Relaxed structures: HfAgGe2

In HfAgGe2, every Hf atom was replaced by Sc, Ti, Zr or Nb. Each began in the structure of HfAgGe2, and the atoms and the lattice relaxed within its symmetry.

HfAgGe2 (P4/nmm), relaxed in LDA (GPAW):
{"group": "P4/nmm", "origin": 2, "cell": {"a": 3.804, "c": 9.306}, "sites": [["Ag", "2a", 0.25, 0.75, 0], ["Ge", "2b", 0.25, 0.75, 0.5], ["Ge", "2c", 0.25, 0.25, 0.2058], ["Hf", "2c", 0.25, 0.25, 0.7255]]}

HfAgGe2 (P4/nmm), relaxed in BEEF-vdW (VASP):
{"group": "P4/nmm", "origin": 2, "cell": {"a": 3.898, "c": 9.618}, "sites": [["Ag", "2a", 0.25, 0.75, 0], ["Ge", "2b", 0.25, 0.75, 0.5], ["Ge", "2c", 0.25, 0.25, 0.2116], ["Hf", "2c", 0.25, 0.25, 0.7236]]}

HfAgGe2 (P4/nmm), relaxed in LAK (VASP):
{"group": "P4/nmm", "origin": 2, "cell": {"a": 3.894, "c": 9.787}, "sites": [["Ag", "2a", 0.25, 0.75, 0], ["Ge", "2b", 0.25, 0.75, 0.5], ["Ge", "2c", 0.25, 0.25, 0.2096], ["Hf", "2c", 0.25, 0.25, 0.7206]]}

HfAgGe2 (P4/nmm), relaxed in HSE06 (our DFT code):
{"group": "P4/nmm", "origin": 2, "cell": {"a": 3.855, "c": 9.578}, "sites": [["Ag", "2a", 0.25, 0.75, 0], ["Ge", "2b", 0.25, 0.75, 0.5], ["Ge", "2c", 0.25, 0.25, 0.2071], ["Hf", "2c", 0.25, 0.25, 0.7238]]}

HfAgGe2 (P4/nmm), relaxed in HSE03 (our DFT code):
{"group": "P4/nmm", "origin": 2, "cell": {"a": 3.86, "c": 9.582}, "sites": [["Ag", "2a", 0.25, 0.75, 0], ["Ge", "2b", 0.25, 0.75, 0.5], ["Ge", "2c", 0.25, 0.25, 0.2073], ["Hf", "2c", 0.25, 0.25, 0.7238]]}

HfAgGe2 (P4/nmm), relaxed in AM05 (SIESTA):
{"group": "P4/nmm", "origin": 2, "cell": {"a": 3.85, "c": 9.391}, "sites": [["Ag", "2a", 0.25, 0.75, 0], ["Ge", "2b", 0.25, 0.75, 0.5], ["Ge", "2c", 0.25, 0.25, 0.2082], ["Hf", "2c", 0.25, 0.25, 0.7262]]}

ScAgGe2 (P4/nmm), relaxed in PBEsol (our DFT code):
{"group": "P4/nmm", "origin": 2, "cell": {"a": 3.938, "c": 9.058}, "sites": [["Ag", "2a", 0.25, 0.75, 0], ["Ge", "2b", 0.25, 0.75, 0.5], ["Ge", "2c", 0.25, 0.25, 0.2089], ["Sc", "2c", 0.25, 0.25, 0.7362]]}

ScAgGe2 (P4/nmm), relaxed in BEEF-vdW (VASP):
{"group": "P4/nmm", "origin": 2, "cell": {"a": 4.009, "c": 9.313}, "sites": [["Ag", "2a", 0.25, 0.75, 0], ["Ge", "2b", 0.25, 0.75, 0.5], ["Ge", "2c", 0.25, 0.25, 0.214], ["Sc", "2c", 0.25, 0.25, 0.7352]]}

ScAgGe2 (P4/nmm), relaxed in HSE06 (our DFT code):
{"group": "P4/nmm", "origin": 2, "cell": {"a": 3.97, "c": 9.211}, "sites": [["Ag", "2a", 0.25, 0.75, 0], ["Ge", "2b", 0.25, 0.75, 0.5], ["Ge", "2c", 0.25, 0.25, 0.2082], ["Sc", "2c", 0.25, 0.25, 0.735]]}

ScAgGe2 (P4/nmm), relaxed in HSE03 (our DFT code):
{"group": "P4/nmm", "origin": 2, "cell": {"a": 3.974, "c": 9.221}, "sites": [["Ag", "2a", 0.25, 0.75, 0], ["Ge", "2b", 0.25, 0.75, 0.5], ["Ge", "2c", 0.25, 0.25, 0.2084], ["Sc", "2c", 0.25, 0.25, 0.735]]}

TiAgGe2 (P4/nmm), relaxed in PBEsol (our DFT code):
{"group": "P4/nmm", "origin": 2, "cell": {"a": 3.76, "c": 9.129}, "sites": [["Ag", "2a", 0.25, 0.75, 0], ["Ge", "2b", 0.25, 0.75, 0.5], ["Ge", "2c", 0.25, 0.25, 0.2152], ["Ti", "2c", 0.25, 0.25, 0.7208]]}

TiAgGe2 (P4/nmm), relaxed in BEEF-vdW (VASP):
{"group": "P4/nmm", "origin": 2, "cell": {"a": 3.823, "c": 9.367}, "sites": [["Ag", "2a", 0.25, 0.75, 0], ["Ge", "2b", 0.25, 0.75, 0.5], ["Ge", "2c", 0.25, 0.25, 0.2191], ["Ti", "2c", 0.25, 0.25, 0.7189]]}

TiAgGe2 (P4/nmm), relaxed in HSE06 (our DFT code):
{"group": "P4/nmm", "origin": 2, "cell": {"a": 3.765, "c": 9.298}, "sites": [["Ag", "2a", 0.25, 0.75, 0], ["Ge", "2b", 0.25, 0.75, 0.5], ["Ge", "2c", 0.25, 0.25, 0.2169], ["Ti", "2c", 0.25, 0.25, 0.7185]]}

TiAgGe2 (P4/nmm), relaxed in HSE03 (our DFT code):
{"group": "P4/nmm", "origin": 2, "cell": {"a": 3.771, "c": 9.299}, "sites": [["Ag", "2a", 0.25, 0.75, 0], ["Ge", "2b", 0.25, 0.75, 0.5], ["Ge", "2c", 0.25, 0.25, 0.217], ["Ti", "2c", 0.25, 0.25, 0.7186]]}

ZrAgGe2 (P4/nmm), relaxed in BEEF-vdW (VASP):
{"group": "P4/nmm", "origin": 2, "cell": {"a": 3.912, "c": 9.706}, "sites": [["Ag", "2a", 0.25, 0.75, 0], ["Ge", "2b", 0.25, 0.75, 0.5], ["Ge", "2c", 0.25, 0.25, 0.2087], ["Zr", "2c", 0.25, 0.25, 0.7245]]}

ZrAgGe2 (P4/nmm), relaxed in HSE06 (our DFT code):
{"group": "P4/nmm", "origin": 2, "cell": {"a": 3.863, "c": 9.638}, "sites": [["Ag", "2a", 0.25, 0.75, 0], ["Ge", "2b", 0.25, 0.75, 0.5], ["Ge", "2c", 0.25, 0.25, 0.2056], ["Zr", "2c", 0.25, 0.25, 0.7246]]}

ZrAgGe2 (P4/nmm), relaxed in HSE03 (our DFT code):
{"group": "P4/nmm", "origin": 2, "cell": {"a": 3.868, "c": 9.642}, "sites": [["Ag", "2a", 0.25, 0.75, 0], ["Ge", "2b", 0.25, 0.75, 0.5], ["Ge", "2c", 0.25, 0.25, 0.2058], ["Zr", "2c", 0.25, 0.25, 0.7246]]}

NbAgGe2 (P4/nmm), relaxed in LDA (GPAW):
{"group": "P4/nmm", "origin": 2, "cell": {"a": 3.707, "c": 9.285}, "sites": [["Ag", "2a", 0.25, 0.75, 0], ["Ge", "2b", 0.25, 0.75, 0.5], ["Ge", "2c", 0.25, 0.25, 0.2096], ["Nb", "2c", 0.25, 0.25, 0.715]]}

NbAgGe2 (P4/nmm), relaxed in BEEF-vdW (VASP):
{"group": "P4/nmm", "origin": 2, "cell": {"a": 3.8, "c": 9.581}, "sites": [["Ag", "2a", 0.25, 0.75, 0], ["Ge", "2b", 0.25, 0.75, 0.5], ["Ge", "2c", 0.25, 0.25, 0.2139], ["Nb", "2c", 0.25, 0.25, 0.7128]]}

NbAgGe2 (P4/nmm), relaxed in LAK (VASP):
{"group": "P4/nmm", "origin": 2, "cell": {"a": 3.811, "c": 9.747}, "sites": [["Ag", "2a", 0.25, 0.75, 0], ["Ge", "2b", 0.25, 0.75, 0.5], ["Ge", "2c", 0.25, 0.25, 0.2129], ["Nb", "2c", 0.25, 0.25, 0.7102]]}

NbAgGe2 (P4/nmm), relaxed in HSE06 (our DFT code):
{"group": "P4/nmm", "origin": 2, "cell": {"a": 3.748, "c": 9.478}, "sites": [["Ag", "2a", 0.25, 0.75, 0], ["Ge", "2b", 0.25, 0.75, 0.5], ["Ge", "2c", 0.25, 0.25, 0.2123], ["Nb", "2c", 0.25, 0.25, 0.7123]]}

NbAgGe2 (P4/nmm), relaxed in HSE03 (our DFT code):
{"group": "P4/nmm", "origin": 2, "cell": {"a": 3.753, "c": 9.491}, "sites": [["Ag", "2a", 0.25, 0.75, 0], ["Ge", "2b", 0.25, 0.75, 0.5], ["Ge", "2c", 0.25, 0.25, 0.2125], ["Nb", "2c", 0.25, 0.25, 0.7123]]}

NbAgGe2 (P4/nmm), relaxed in AM05 (SIESTA):
{"group": "P4/nmm", "origin": 2, "cell": {"a": 3.754, "c": 9.362}, "sites": [["Ag", "2a", 0.25, 0.75, 0], ["Ge", "2b", 0.25, 0.75, 0.5], ["Ge", "2c", 0.25, 0.25, 0.2116], ["Nb", "2c", 0.25, 0.25, 0.7155]]}

TiAgGe2 (P4/nmm), held on the lattice of HfAgGe2, relaxed in r2SCAN (our DFT code):
{"group": "P4/nmm", "origin": 2, "cell": {"a": 3.842, "c": 9.615}, "sites": [["Ag", "2a", 0.25, 0.75, 0], ["Ge", "2b", 0.25, 0.75, 0.5], ["Ge", "2c", 0.25, 0.25, 0.2131], ["Ti", "2c", 0.25, 0.25, 0.7167]]}

TiAgGe2 (P4/nmm), held on the lattice of HfAgGe2, relaxed in PBEsol (our DFT code):
{"group": "P4/nmm", "origin": 2, "cell": {"a": 3.837, "c": 9.397}, "sites": [["Ag", "2a", 0.25, 0.75, 0], ["Ge", "2b", 0.25, 0.75, 0.5], ["Ge", "2c", 0.25, 0.25, 0.2129], ["Ti", "2c", 0.25, 0.25, 0.7193]]}

TiAgGe2 (P4/nmm), held on the lattice of HfAgGe2, relaxed in BEEF-vdW (VASP):
{"group": "P4/nmm", "origin": 2, "cell": {"a": 3.898, "c": 9.617}, "sites": [["Ag", "2a", 0.25, 0.75, 0], ["Ge", "2b", 0.25, 0.75, 0.5], ["Ge", "2c", 0.25, 0.25, 0.2186], ["Ti", "2c", 0.25, 0.25, 0.7171]]}

TiAgGe2 (P4/nmm), held on the lattice of HfAgGe2, relaxed in HSE06 (our DFT code):
{"group": "P4/nmm", "origin": 2, "cell": {"a": 3.856, "c": 9.579}, "sites": [["Ag", "2a", 0.25, 0.75, 0], ["Ge", "2b", 0.25, 0.75, 0.5], ["Ge", "2c", 0.25, 0.25, 0.2162], ["Ti", "2c", 0.25, 0.25, 0.7165]]}

TiAgGe2 (P4/nmm), held on the lattice of HfAgGe2, relaxed in HSE03 (our DFT code):
{"group": "P4/nmm", "origin": 2, "cell": {"a": 3.86, "c": 9.581}, "sites": [["Ag", "2a", 0.25, 0.75, 0], ["Ge", "2b", 0.25, 0.75, 0.5], ["Ge", "2c", 0.25, 0.25, 0.2163], ["Ti", "2c", 0.25, 0.25, 0.7166]]}
